Relaxed structures: Fm-3m Al(111) on P-3m1 Sm2O2S(0001)

13 cells of Al(111) on 7 of Sm2O2S(0001), with [13-4] along [5-4-10]; the film is strained by +1.5% and +1.5% in the plane and −1.1% along its normal. The learned potential PET-MAD placed the film on the substrate, for up to three pairs of terminations. DFT then relaxed up to 6 Å on each side of the interface, with the rest of the substrate held and the rest of the film rigid, and the same atoms of each slab alone.

The interface (Al78O42S21Sm42), relaxed in r2SCAN+rVV10:
183
Lattice="-1.946 10.1115 0 -7.7838 -6.741 0 0 0 44.8" pbc="T T F"
O -7.784 -4.495 6.531
O -5.838 -1.125 6.531
O -1.946 -1.125 6.531
O -7.784 2.246 6.531
O -3.893 2.246 6.531
O -5.838 5.616 6.531
O -1.946 5.616 6.531
Sm -7.785 -2.248 7.087
Sm -3.893 -2.248 7.087
Sm -5.839 1.122 7.087
Sm -1.947 1.122 7.087
Sm -7.785 4.493 7.087
Sm -3.893 4.493 7.087
Sm -1.947 7.863 7.087
S -5.84 -3.37 8.936
S -7.786 0.001 8.936
S -3.894 0.001 8.936
S -0.002 0.001 8.936
S -5.84 3.371 8.936
S -1.948 3.371 8.936
S -3.894 6.742 8.936
Sm -7.788 -4.496 10.783
Sm -5.842 -1.125 10.783
Sm -1.95 -1.125 10.783
Sm -7.788 2.245 10.783
Sm -3.896 2.245 10.783
Sm -5.842 5.616 10.783
Sm -1.95 5.616 10.783
O -7.784 -2.247 11.318
O -3.892 -2.247 11.318
O -5.838 1.124 11.318
O -1.946 1.124 11.318
O -7.784 4.494 11.318
O -3.892 4.494 11.318
O -1.946 7.865 11.318
O -7.784 -4.494 13.053
O -5.838 -1.123 13.053
O -1.946 -1.123 13.053
O -7.784 2.247 13.053
O -3.892 2.247 13.053
O -5.838 5.618 13.053
O -1.946 5.617 13.053
Sm -7.784 -2.247 13.656
Sm -3.892 -2.247 13.656
Sm -5.838 1.124 13.656
Sm -1.946 1.124 13.656
Sm -7.784 4.494 13.656
Sm -3.892 4.494 13.656
Sm -1.946 7.865 13.656
S -5.838 -3.37 15.546
S -7.784 0 15.546
S -3.892 0 15.546
S 0 0 15.546
S -5.838 3.371 15.546
S -1.946 3.37 15.546
S -3.892 6.741 15.546
Sm -7.784 -4.494 17.436
Sm -5.838 -1.123 17.436
Sm -1.946 -1.123 17.436
Sm -7.784 2.247 17.436
Sm -3.892 2.247 17.436
Sm -5.838 5.618 17.436
Sm -1.946 5.617 17.436
O -7.784 -2.247 18.038
O -3.892 -2.247 18.038
O -5.838 1.124 18.038
O -1.946 1.124 18.038
O -7.784 4.494 18.038
O -3.892 4.494 18.038
O -1.946 7.865 18.038
O -7.784 -4.494 19.773
O -5.838 -1.123 19.773
O -1.946 -1.123 19.773
O -7.784 2.247 19.773
O -3.892 2.247 19.773
O -5.838 5.618 19.773
O -1.946 5.617 19.773
Sm -7.784 -2.247 20.353
Sm -3.887 -2.245 20.375
Sm -5.833 1.126 20.375
Sm -1.947 1.118 20.375
Sm -7.784 4.488 20.375
Sm -3.897 4.497 20.375
Sm -1.95 7.868 20.375
S -5.8 -3.403 22.175
S -7.774 0.051 22.178
S -1.996 3.356 22.176
S -3.822 -0.001 22.336
S -5.838 3.37 22.336
S -3.929 6.804 22.338
S -1.983 10.049 22.333
Sm -7.811 -4.46 23.922
Sm -5.854 -1.163 23.927
Sm -1.902 5.623 23.927
Sm -3.969 2.195 24.265
Sm -7.791 2.337 24.27
Sm -5.758 5.574 24.265
Sm -1.95 -1.12 24.502
O -7.786 -2.249 24.623
O -4.172 -2.376 24.847
O -5.968 0.944 24.787
O -1.915 1.418 24.83
O -3.669 4.478 24.797
O -7.876 4.694 24.781
O -1.709 7.692 24.845
Al -7.785 -2.237 26.509
Al -6.358 -4.996 26.603
Al -6.112 0.36 26.609
Al -1.643 1.959 26.648
Al -3.082 4.628 26.616
Al -4.789 -2.402 26.66
Al -9.148 0.439 26.66
Al -3.338 -0.162 27.226
Al -4.449 2.418 27.344
Al -7.332 2.653 27.347
Al -5.708 5.038 27.342
Al -4.034 7.323 27.252
Al -2.36 9.715 27.25
Al -6.402 -3.183 29.166
Al -7.625 -0.621 29.158
Al -1.442 3.803 29.159
Al -8.019 -5.453 29.334
Al -2.628 6.348 29.342
Al -4.83 -0.909 29.352
Al -3.043 1.459 29.416
Al -5.966 1.653 29.434
Al -8.841 1.928 29.425
Al -4.251 4.084 29.441
Al -1.928 -1.135 29.459
Al -7.183 4.35 29.455
Al -5.525 6.68 29.456
Al -5.057 -4.158 31.648
Al -7.901 -3.899 31.648
Al -3.41 -1.825 31.648
Al -6.254 -1.565 31.648
Al -1.764 0.509 31.648
Al -4.608 0.768 31.648
Al -7.452 1.027 31.648
Al -2.961 3.102 31.648
Al -5.805 3.361 31.648
Al -8.649 3.62 31.648
Al -1.315 5.435 31.648
Al -4.159 5.694 31.648
Al -2.512 8.028 31.648
Al -6.554 -4.849 33.921
Al -4.907 -2.516 33.921
Al -7.751 -2.257 33.921
Al -3.26 -0.182 33.921
Al -6.105 0.077 33.921
Al -8.949 0.336 33.921
Al -1.614 2.151 33.921
Al -4.458 2.41 33.921
Al -7.302 2.669 33.921
Al -2.811 4.744 33.921
Al -5.655 5.003 33.921
Al -4.009 7.336 33.921
Al -2.362 9.67 33.921
Al -6.403 -3.21 36.19
Al -1.912 -1.136 36.19
Al -4.756 -0.877 36.19
Al -7.6 -0.617 36.19
Al -0.266 1.198 36.19
Al -3.11 1.457 36.19
Al -5.954 1.716 36.19
Al -8.798 1.975 36.19
Al -1.463 3.79 36.19
Al -4.307 4.05 36.19
Al -7.151 4.309 36.19
Al -2.661 6.383 36.19
Al -5.505 6.642 36.19
Al -5.06 -4.164 38.487
Al -7.904 -3.905 38.487
Al -3.413 -1.831 38.487
Al -6.258 -1.572 38.487
Al -1.767 0.503 38.487
Al -4.611 0.762 38.487
Al -7.455 1.021 38.487
Al -2.964 3.095 38.487
Al -5.808 3.355 38.487
Al -8.653 3.614 38.487
Al -1.318 5.429 38.487
Al -4.162 5.688 38.487
Al -2.515 8.021 38.487

The strained slab of Fm-3m Al(111) alone (Al78), relaxed in r2SCAN+rVV10:
78
Lattice="-1.946 10.1115 0 -7.7838 -6.741 0 0 0 25.6" pbc="T T F"
Al -6.589 -4.837 7.083
Al -4.942 -2.504 7.083
Al -7.787 -2.245 7.083
Al -3.296 -0.171 7.083
Al -6.14 0.089 7.083
Al -8.984 0.348 7.083
Al -1.649 2.163 7.083
Al -4.493 2.422 7.083
Al -7.338 2.681 7.083
Al -2.847 4.755 7.083
Al -5.691 5.015 7.083
Al -4.044 7.348 7.083
Al -2.398 9.681 7.083
Al -6.429 -3.196 9.402
Al -1.939 -1.122 9.402
Al -4.783 -0.863 9.402
Al -7.627 -0.604 9.402
Al -0.292 1.211 9.402
Al -3.136 1.47 9.402
Al -5.98 1.73 9.402
Al -8.824 1.989 9.402
Al -1.49 3.804 9.402
Al -4.334 4.063 9.402
Al -7.178 4.322 9.402
Al -2.687 6.397 9.402
Al -5.531 6.656 9.402
Al -5.092 -4.145 11.664
Al -7.936 -3.885 11.664
Al -3.445 -1.811 11.664
Al -6.289 -1.552 11.664
Al -1.798 0.522 11.664
Al -4.642 0.781 11.664
Al -7.487 1.041 11.664
Al -2.996 3.115 11.664
Al -5.84 3.374 11.664
Al -8.684 3.633 11.664
Al -1.349 5.448 11.664
Al -4.194 5.707 11.664
Al -2.547 8.041 11.664
Al -6.588 -4.836 13.937
Al -4.942 -2.503 13.937
Al -7.786 -2.243 13.937
Al -3.295 -0.169 13.937
Al -6.139 0.09 13.937
Al -8.983 0.349 13.937
Al -1.649 2.164 13.937
Al -4.493 2.423 13.937
Al -7.337 2.683 13.937
Al -2.846 4.757 13.937
Al -5.69 5.016 13.937
Al -4.044 7.349 13.937
Al -2.397 9.683 13.937
Al -6.438 -3.197 16.206
Al -1.947 -1.123 16.206
Al -4.791 -0.863 16.206
Al -7.635 -0.604 16.206
Al -0.301 1.211 16.206
Al -3.145 1.47 16.206
Al -5.989 1.729 16.206
Al -8.833 1.989 16.206
Al -1.498 3.803 16.206
Al -4.342 4.063 16.206
Al -7.186 4.322 16.206
Al -2.696 6.396 16.206
Al -5.54 6.655 16.206
Al -5.095 -4.151 18.502
Al -7.939 -3.892 18.502
Al -3.448 -1.818 18.502
Al -6.292 -1.558 18.502
Al -1.802 0.516 18.502
Al -4.646 0.775 18.502
Al -7.49 1.034 18.502
Al -2.999 3.109 18.502
Al -5.843 3.368 18.502
Al -8.687 3.627 18.502
Al -1.353 5.442 18.502
Al -4.197 5.701 18.502
Al -2.55 8.035 18.502
